Relaxed surfaces of InAlO2 (R-3m)

Miller indices refer to the conventional cell with roughly a = 2.9 Å, c = 19.4 Å. A slab's termination, or an adsorbate's site, needn't be the most stable one. Unless it was free, the lattice is the bulk crystal's, which may come from another functional.

A (0001) slab (4 Al, 4 In and 8 O atoms), relaxed in RPBE:
16
Lattice="2.9574 0 0 0 5.1225 0 0 0 27.4793" pbc="T T F"
In 0 1.318 7.601
O 1.479 2.515 9.45
O 0 0.039 9.48
Al 0 3.416 10.401
Al 1.479 0.852 10.507
O 1.479 4.254 11.4
O 0 1.717 11.451
In 1.479 4.264 13.726
In 0 1.712 13.753
O 1.479 4.259 16.029
O 0 1.722 16.079
Al 0 0.001 16.972
Al 1.479 2.56 17.078
O 1.479 0.814 18
O 0 3.462 18.03
In 1.479 4.659 19.879

A (0001) slab with H added as an adsorbate (8 Al, 1 H, 8 In and 16 O atoms), relaxed in RPBE with the first 22 atoms held:
33
Lattice="2.9574 5.1225 0 -2.9574 5.1225 0 0 0 27.4793" pbc="T T F"
In 0 1.318 6.351
In 0 6.44 6.351
O 0 0.039 8.23
O 0 5.162 8.23
O -1.479 7.637 8.2
O 1.479 7.637 8.2
Al 0 3.416 9.151
Al 0 8.538 9.151
Al -1.479 5.975 9.257
Al 1.479 5.975 9.257
O 0 1.717 10.201
O -1.479 4.254 10.15
O 1.479 4.254 10.15
O 0 6.839 10.201
In 0 1.712 12.503
In -1.479 4.264 12.476
In 1.479 4.264 12.476
In 0 6.834 12.503
O 0 1.722 14.829
O -1.479 4.259 14.779
O 1.479 4.259 14.779
O 0 6.844 14.829
Al -2.923 5.083 15.743
Al -0.037 5.101 15.732
Al -1.498 2.628 15.796
Al -1.457 7.696 15.821
O -1.478 5.946 16.75
O 0 8.571 16.734
O 0.015 3.432 16.76
O 1.466 5.989 16.763
H 1.437 5.986 17.737
In 0.647 3.423 19.028
In -1.762 5.435 18.997

A (0001) slab with H added as an adsorbate (8 Al, 1 H, 8 In and 16 O atoms), relaxed in RPBE with the first 22 atoms held:
33
Lattice="2.9574 5.1225 0 -2.9574 5.1225 0 0 0 27.4793" pbc="T T F"
In 0 1.318 6.351
In 0 6.44 6.351
O 0 0.039 8.23
O 0 5.162 8.23
O -1.479 7.637 8.2
O 1.479 7.637 8.2
Al 0 3.416 9.151
Al 0 8.538 9.151
Al -1.479 5.975 9.257
Al 1.479 5.975 9.257
O 0 1.717 10.201
O -1.479 4.254 10.15
O 1.479 4.254 10.15
O 0 6.839 10.201
In 0 1.712 12.503
In -1.479 4.264 12.476
In 1.479 4.264 12.476
In 0 6.834 12.503
O 0 1.722 14.829
O -1.479 4.259 14.779
O 1.479 4.259 14.779
O 0 6.844 14.829
Al 0.001 5.165 15.73
Al -1.427 7.68 15.763
Al 1.417 7.675 15.796
Al 0.006 10.224 15.807
O -0.017 8.542 16.735
O -0.021 3.423 16.766
O -1.456 5.98 16.751
O 1.48 5.954 16.755
H -0.045 3.459 17.74
In 1.784 5.389 19.008
In -1.173 6.422 19.014

A (0001) slab (8 Al, 8 In and 16 O atoms), relaxed in RPBE with the first 22 atoms held:
32
Lattice="2.9574 5.1225 0 -2.9574 5.1225 0 0 0 27.4793" pbc="T T F"
In 0 1.318 6.351
In 0 6.44 6.351
O 0 0.039 8.23
O 0 5.162 8.23
O -1.479 7.637 8.2
O 1.479 7.637 8.2
Al 0 3.416 9.151
Al 0 8.538 9.151
Al -1.479 5.975 9.257
Al 1.479 5.975 9.257
O 0 1.717 10.201
O -1.479 4.254 10.15
O 1.479 4.254 10.15
O 0 6.839 10.201
In 0 1.712 12.503
In -1.479 4.264 12.476
In 1.479 4.264 12.476
In 0 6.834 12.503
O 0 1.722 14.829
O -1.479 4.259 14.779
O 1.479 4.259 14.779
O 0 6.844 14.829
Al -2.956 5.12 15.741
Al -0.001 5.12 15.741
Al 1.479 2.566 15.754
Al -1.479 2.564 15.879
O -1.478 5.969 16.748
O 0.039 3.447 16.773
O 1.479 5.925 16.768
O -0.039 8.57 16.773
In 1.48 4.284 18.458
In -1.476 5.966 18.964

A (0001) slab with C added as an adsorbate (8 Al, 1 C, 8 In and 16 O atoms), relaxed in RPBE with the first 22 atoms held:
33
Lattice="2.9574 5.1225 0 -2.9574 5.1225 0 0 0 27.4793" pbc="T T F"
In 0 1.318 6.351
In 0 6.44 6.351
O 0 0.039 8.23
O 0 5.162 8.23
O -1.479 7.637 8.2
O 1.479 7.637 8.2
Al 0 3.416 9.151
Al 0 8.538 9.151
Al -1.479 5.975 9.257
Al 1.479 5.975 9.257
O 0 1.717 10.201
O -1.479 4.254 10.15
O 1.479 4.254 10.15
O 0 6.839 10.201
In 0 1.712 12.503
In -1.479 4.264 12.476
In 1.479 4.264 12.476
In 0 6.834 12.503
O 0 1.722 14.829
O -1.479 4.259 14.779
O 1.479 4.259 14.779
O 0 6.844 14.829
Al 0 5.176 15.68
Al -1.408 7.663 15.794
Al 1.409 7.663 15.793
Al 0 10.225 15.77
O -1.466 5.938 16.725
O 1.466 5.939 16.725
O 0.001 8.559 16.724
O 0.002 3.406 16.9
C 0.001 3.509 18.273
In -1.546 5.138 18.878
In 1.536 5.148 18.883
